Relaxed structures from a DFT study of these cases:
- SiH2I2 adsorbed on methylated amorphous SiO2 (a model of SiOCH), with 2.8 Si-CH3 and 1.4 OH per nm²
- the reaction O-H* + SiH2I2 → O-SiH2I* + HI on methylated amorphous SiO2 (a model of SiOCH), with 2.8 Si-CH3 and 1.4 OH per nm²
- the reaction O-H* + SiH2I2 → O-SiHI2* + H2 on methylated amorphous SiO2 (a model of SiOCH), with 2.8 Si-CH3 and 1.4 OH per nm²

They can include metastable forms and reference structures, such as a clean host or a free molecule. Learned potentials proposed many of the starting structures, and made any amorphous part.

A slab (C4H20O56Si29), relaxed in r2SCAN+rVV10 with the first 34 atoms held:
109
Lattice="12.0481 0 0 -0.1842 12.0409 0 0 0 30" pbc="T T F"
H 6.495 8.504 6
H 1.397 2.37 6.221
H 5.891 4.253 6.189
H 11.44 11.547 6.236
O 0.269 11.59 6.618
O 0.771 2.226 6.933
O 8.161 3.645 7.092
H 10.634 4.226 7.212
Si 6.606 3.958 7.436
Si 6.571 8.685 7.449
Si 0.771 0.764 7.654
O 7.192 10.182 7.744
H 2.94 4.14 7.884
Si 9.444 3.98 8.027
O 5.941 2.668 8.148
O 7.549 7.546 8.092
O 5.076 8.57 8.086
O 2.237 0.405 8.21
O 6.488 5.182 8.481
O 9.145 0.083 8.704
O 11.695 0.874 8.784
O 9.067 5.368 8.81
O 3.884 10.753 8.875
O 9.703 2.679 8.951
Si 7.654 6.183 8.968
Si 7.948 10.878 9
Si 3.326 0.06 9.346
Si 10.2 1.178 9.301
Si 4.285 9.267 9.312
O 8.806 9.659 9.647
O 2.968 8.441 9.835
O 6.863 11.426 10.101
O 5.329 9.28 10.562
O 2.308 11.819 10.685
Si 3.015 4.298 9.331
O 3.014 5.893 9.468
O 4.473 1.163 9.661
Si 5.366 2.514 9.669
O 4.383 3.744 9.991
O 1.801 3.6 10.151
O 7.308 6.462 10.517
Si 2.851 7.023 10.58
O 6.536 2.623 10.808
O 10.323 1.088 10.904
Si 9.204 9.48 11.212
O 1.408 6.793 11.288
O 11.726 3.261 11.544
O 10.683 10.025 11.478
O 4.136 7.032 11.583
Si 1.298 3.315 11.667
O 9.019 7.967 11.72
Si 7.093 11.465 11.714
Si 10.465 2.335 11.927
O 9.038 3.157 11.868
Si 4.968 8.402 11.919
Si 7.577 2.412 12.035
Si 7.673 7.092 11.953
Si 2.006 0.292 12.134
O 7.932 0.846 12.07
O 8.18 10.352 12.095
O 1.965 1.927 12.212
O 0.316 11.829 12.336
O 6.409 7.966 12.517
O 1.685 4.575 12.644
O 5.862 11.261 12.739
Si 1.158 6.123 12.751
Si 11.433 10.603 12.786
O 3.974 9.248 12.867
O 7.999 5.967 13.041
O 0.266 9.351 13.297
O 2.739 11.616 13.26
O 10.752 1.82 13.418
O 11.695 6.129 13.351
O 7.07 2.763 13.536
O 1.929 7.171 13.74
H 9.197 3.885 13.754
O 10.391 11.239 13.873
Si 3.354 10.28 13.959
Si 1.135 8.478 14.353
Si 5.965 11.241 14.405
Si 10.315 0.689 14.493
O 9.154 4.277 14.636
Si 8.497 5.776 14.581
H 7.044 9.109 14.729
H 8.275 10.363 14.68
O 6.227 0.724 14.918
O 8.781 1.038 14.858
Si 7.368 1.87 14.906
Si 11.303 6.482 14.931
O 2.265 9.498 14.881
O 4.533 10.711 14.948
O 9.713 6.805 14.958
C 7.278 10.128 15.041
H 6.213 5.526 15.437
O 0.066 7.845 15.39
H 11.376 4.173 15.723
C 7.109 6.067 15.747
O 11.256 0.753 15.808
H 6.872 7.132 15.763
H 0.872 5.004 16.011
C 11.833 5.111 16.039
H 7.279 10.162 16.134
H 11.184 1.523 16.375
C 7.188 2.777 16.49
H 6.252 3.334 16.518
H 8.012 3.453 16.698
H 7.359 5.771 16.766
H 11.546 5.314 17.073
H 7.141 2.023 17.279

A slab (C4H20I2O56Si30), relaxed in r2SCAN+rVV10 with the first 34 atoms held:
112
Lattice="12.0481 0 0 -0.1842 12.0409 0 0 0 30" pbc="T T F"
H 6.495 8.504 6
H 1.397 2.37 6.221
H 5.891 4.253 6.189
H 11.44 11.547 6.236
O 0.269 11.59 6.618
O 0.771 2.226 6.933
O 8.161 3.645 7.092
H 10.634 4.226 7.212
Si 6.606 3.958 7.436
Si 6.571 8.685 7.449
Si 0.771 0.764 7.654
O 7.192 10.182 7.744
H 2.94 4.14 7.884
Si 9.444 3.98 8.027
O 5.941 2.668 8.148
O 7.549 7.546 8.092
O 5.076 8.57 8.086
O 2.237 0.405 8.21
O 6.488 5.182 8.481
O 9.145 0.083 8.704
O 11.695 0.874 8.784
O 9.067 5.368 8.81
O 3.884 10.753 8.875
O 9.703 2.679 8.951
Si 7.654 6.183 8.968
Si 7.948 10.878 9
Si 3.326 0.06 9.346
Si 10.2 1.178 9.301
Si 4.285 9.267 9.312
O 8.806 9.659 9.647
O 2.968 8.441 9.835
O 6.863 11.426 10.101
O 5.329 9.28 10.562
O 2.308 11.819 10.685
Si 3.015 4.3 9.331
O 3.012 5.895 9.469
O 4.474 1.164 9.662
Si 5.367 2.515 9.67
O 4.383 3.745 9.99
O 1.801 3.604 10.153
O 7.309 6.466 10.516
Si 2.851 7.024 10.583
O 6.538 2.628 10.81
O 10.329 1.089 10.904
Si 9.206 9.482 11.21
O 1.413 6.793 11.299
O 10.687 10.031 11.466
O 11.733 3.261 11.553
O 4.141 7.032 11.581
Si 1.306 3.319 11.672
O 9.024 7.969 11.72
Si 7.095 11.466 11.715
Si 10.472 2.334 11.928
O 9.045 3.154 11.874
Si 4.972 8.401 11.92
Si 7.58 2.413 12.037
Si 7.678 7.093 11.952
Si 2.013 0.296 12.133
O 7.936 0.847 12.061
O 8.185 10.356 12.095
O 1.977 1.93 12.207
O 0.32 11.838 12.343
O 6.414 7.969 12.516
O 1.693 4.576 12.65
O 5.868 11.265 12.746
Si 1.162 6.122 12.764
Si 11.443 10.6 12.772
O 3.981 9.241 12.876
O 8.002 5.962 13.032
O 2.752 11.609 13.244
O 0.282 9.352 13.274
O 10.765 1.81 13.419
O 11.702 6.127 13.366
O 7.076 2.758 13.54
H 9.219 3.898 13.735
O 1.934 7.173 13.752
O 10.401 11.227 13.87
Si 3.357 10.279 13.959
Si 1.135 8.483 14.349
Si 5.964 11.248 14.413
Si 10.302 0.68 14.473
O 9.173 4.281 14.621
Si 8.501 5.773 14.574
H 7.045 9.114 14.728
H 8.274 10.369 14.716
O 8.769 0.996 14.829
O 6.217 0.733 14.927
Si 7.375 1.864 14.91
Si 11.296 6.492 14.942
O 9.704 6.816 14.949
O 2.258 9.511 14.882
O 4.532 10.713 14.952
C 7.271 10.13 15.056
H 6.231 5.451 15.428
O 0.052 7.871 15.38
C 7.098 6.043 15.726
H 6.809 7.096 15.702
O 11.175 0.823 15.82
H 11.402 4.192 15.796
I 2.306 1.851 16.04
H 0.863 5.073 16.091
C 11.822 5.155 16.085
H 7.25 10.15 16.148
C 7.255 2.762 16.501
H 6.344 3.358 16.559
H 8.114 3.398 16.697
H 7.354 5.795 16.757
Si 0.275 0.853 16.942
H 11.507 5.375 17.107
H 7.197 2.002 17.284
H 0.408 11.527 17.389
I 11.491 2.112 18.857
